Relaxed structures: I4/mmm Mn2Au(110) on P63mc CuI(10-10)

3 cells of Mn2Au(110) on 2 of CuI(10-10), with [3-31] along [1-21-3]; the film is strained by −0.2% and −0.7% in the plane and +0.5% along its normal. The learned potential PET-MAD placed the film on the substrate, for up to three pairs of terminations. DFT then relaxed up to 6 Å on each side of the interface, with the rest of the substrate held and the rest of the film rigid, and the same atoms of each slab alone.

The interface (15 Au, 20 Cu, 20 I and 30 Mn atoms), relaxed in r2SCAN+rVV10:
85
Lattice="4.2159 6.9639 0 -4.2159 6.9639 0 0 0 40.96" pbc="T T F"
I -0.15 4.54 6.598
I -0.149 11.504 6.598
Cu -2.253 3.825 7.873
Cu 1.963 3.825 7.873
Cu -0.527 6.647 7.921
Cu 3.689 6.647 7.921
I -2.573 8.111 7.86
I 1.643 8.111 7.86
Cu -2.034 7.034 10.135
Cu 2.182 7.034 10.135
I -2.114 4.436 10.383
I 2.102 4.436 10.383
I 0 0.901 11.544
Cu 0 3.484 11.544
I 0 7.865 11.544
Cu 0 10.448 11.544
Cu 0 0.002 13.978
I 0 4.383 13.978
Cu 0 6.966 13.978
I 0 11.347 13.978
Cu -2.108 3.484 15.195
Cu 2.108 3.484 15.195
I -2.108 7.865 15.195
I 2.108 7.865 15.195
I -2.108 4.383 17.629
I 2.108 4.383 17.629
Cu -2.108 6.966 17.629
Cu 2.108 6.966 17.629
Cu 0.001 3.375 18.711
I 0 7.972 18.741
I 0 0.822 18.834
Cu -0.003 10.584 19.042
I -0.001 4.448 21.058
Cu 0.002 7.015 21.125
Cu -0.002 13.74 21.257
I -0.019 11.231 21.587
I -2.128 7.906 22.302
I 2.13 7.922 22.296
Cu -1.602 3.779 23.011
Cu 1.661 3.853 22.998
Mn -1.419 6.64 24.94
Mn 1.461 6.639 24.937
Au 0.023 4.335 24.974
Mn -2.756 8.989 25.008
Mn 2.796 8.986 25.025
Mn -1.368 11.292 25.125
Mn 1.413 11.29 25.123
Au 0.021 13.619 25.148
Au 0.02 8.964 25.18
Au 0.023 2.037 27.342
Au 0.021 6.667 27.303
Mn -1.39 4.354 27.369
Mn 1.433 4.354 27.37
Mn -2.747 6.675 27.37
Mn 2.789 6.676 27.37
Mn -1.425 8.996 27.393
Mn 1.466 8.997 27.396
Au 0.021 11.319 27.422
Au 0.021 4.362 29.706
Mn -1.401 6.683 29.706
Mn 1.444 6.683 29.706
Mn -2.772 9.005 29.706
Au 0.021 9.005 29.706
Mn 2.815 9.005 29.706
Mn -1.401 11.326 29.706
Mn 1.444 11.326 29.706
Au 0.021 13.647 29.706
Au 0.021 2.041 32.056
Mn -1.401 4.362 32.056
Mn 1.444 4.362 32.056
Mn -2.772 6.683 32.056
Au 0.021 6.683 32.056
Mn 2.815 6.683 32.056
Mn -1.401 9.005 32.056
Mn 1.444 9.005 32.056
Au 0.021 11.326 32.056
Au 0.021 4.362 34.406
Mn -1.401 6.683 34.406
Mn 1.444 6.683 34.406
Mn -2.772 9.005 34.406
Au 0.021 9.005 34.406
Mn 2.815 9.005 34.406
Mn -1.401 11.326 34.406
Mn 1.444 11.326 34.406
Au 0.021 13.647 34.406

The strained slab of I4/mmm Mn2Au(110) alone (15 Au and 30 Mn atoms), relaxed in r2SCAN+rVV10:
45
Lattice="4.2159 6.9639 0 -4.2159 6.9639 0 0 0 23.04" pbc="T T F"
Au 0.02 4.351 6.849
Mn -1.403 6.672 6.835
Mn 1.442 6.672 6.835
Mn -2.773 8.994 6.835
Au 0.02 8.994 6.849
Mn 2.813 8.994 6.835
Mn -1.403 11.315 6.835
Mn 1.442 11.315 6.835
Au 0.02 13.636 6.849
Au 0.02 2.03 9.183
Mn -1.41 4.351 9.167
Mn 1.449 4.351 9.167
Mn -2.767 6.673 9.167
Au 0.02 6.673 9.183
Mn 2.806 6.673 9.167
Mn -1.41 8.994 9.167
Mn 1.449 8.994 9.167
Au 0.02 11.315 9.183
Au 0.02 4.351 11.52
Mn -1.403 6.672 11.52
Mn 1.442 6.673 11.52
Mn -2.774 8.994 11.52
Au 0.02 8.994 11.52
Mn 2.813 8.994 11.52
Mn -1.403 11.315 11.52
Mn 1.442 11.315 11.52
Au 0.02 13.636 11.52
Au 0.02 2.03 13.87
Mn -1.403 4.351 13.87
Mn 1.442 4.351 13.87
Mn -2.774 6.672 13.87
Au 0.02 6.673 13.87
Mn 2.813 6.672 13.87
Mn -1.403 8.994 13.87
Mn 1.442 8.994 13.87
Au 0.02 11.315 13.87
Au 0.02 4.351 16.22
Mn -1.403 6.672 16.22
Mn 1.442 6.673 16.22
Mn -2.774 8.994 16.22
Au 0.02 8.994 16.22
Mn 2.813 8.994 16.22
Mn -1.403 11.315 16.22
Mn 1.442 11.315 16.22
Au 0.02 13.636 16.22
